Relaxed structures: amorphous Si80Li20 oxide

A learned potential made each cell by melting and quenching, and DFT then relaxed it at 0 K.

A cell of the glass, with its volume free (Li6O63Si30), relaxed in r2SCAN+rVV10:
99
Lattice="11.2068 0 0 0 11.2068 0 0 0 11.2068" pbc="T T T"
Si 3.898 2.056 0.102
O 4.036 7.519 0.124
O 6.729 10.37 0.072
O 9.413 10.541 0.072
O 10.918 2.961 0.411
Si 10.872 10.277 0.815
Si 3.012 6.509 0.913
Si 6.027 0.332 0.972
O 8.105 8.424 1.011
Si 7.154 7.119 1.115
O 11.049 8.767 1.191
O 8.119 5.846 1.311
Si 0.224 7.1 1.269
O 0.668 5.346 1.383
O 1.835 7.43 1.473
O 3.623 2.048 1.708
Si 0.041 3.939 1.679
O 7.042 1.239 1.767
Li 8.285 2.591 1.958
O 3.823 5.771 2.104
O 4.901 10.991 2.091
O 10.997 11.173 2.182
O 9.757 4.175 2.293
O 6.051 7.176 2.293
O 10.28 6.832 2.48
Si 9.17 5.676 2.553
Si 3.774 0.774 2.716
O 0.911 3.068 2.725
O 2.363 0.019 2.934
Si 5.085 6.082 3.045
O 5.902 4.714 3.286
Si 0.82 11.094 3.428
Li 6.67 1.502 3.698
O 7.874 3.001 3.716
O 8.294 5.633 3.914
O 4.282 1.369 4.162
Si 7.247 4.389 4.156
O 0.629 9.715 4.244
Si 0.867 2.717 4.292
O 0.486 1.138 4.429
O 4.604 6.63 4.476
O 2.333 3.021 4.93
O 10.838 3.531 4.99
O 2.33 7.809 5
Li 8.774 2.262 5.218
Si 3.574 2.098 5.457
Si 1.198 8.857 5.485
O 6.955 1.567 5.727
O 6.846 4.288 5.734
Si 3.635 7.104 5.657
O 9.929 5.878 6.117
O 11.205 8.11 6.246
O 4.703 2.891 6.292
Si 10.543 4.397 6.345
O 2.876 1.03 6.43
Si 6.34 2.884 6.413
O 4.517 8.127 6.549
O 1.916 9.821 6.544
O 3.1 5.877 6.577
Si 10.018 7.278 6.936
O 0.813 4.528 6.988
O 8.707 8.224 7.041
Li 7.196 0.373 7.096
O 9.425 3.489 7.116
Si 2.719 10.936 7.347
O 6.608 9.634 7.429
Si 2.093 5.245 7.661
Si 5.097 9.098 7.688
O 4.196 10.43 7.754
O 6.955 2.893 7.941
O 8.782 10.877 7.896
Si 8.152 9.429 7.994
Si 8.304 3.733 8.384
O 10.254 6.915 8.498
O 2.85 4.155 8.604
O 1.877 0.021 8.668
O 1.528 6.399 8.678
O 8.09 5.203 8.799
Li 9.54 0.82 9.078
O 5.127 8.354 9.102
O 0.146 1.788 9.402
O 4.714 5.775 9.419
O 11.069 4.562 9.543
Si 0.113 6.18 9.477
Li 8.263 6.796 9.515
O 9.069 2.803 9.577
O 8.157 8.896 9.573
Si 3.648 4.666 9.925
Si 1.338 0.789 9.954
Si 10.614 3.108 10.046
Si 5.075 7.165 10.158
O 2.496 1.678 10.603
O 4.376 3.466 10.701
O 6.541 6.964 10.827
O 11.033 6.882 10.865
O 5.091 1.023 11.017
O 2.656 5.38 10.989
O 0.733 10.912 10.968
Si 8.11 9.582 11.085
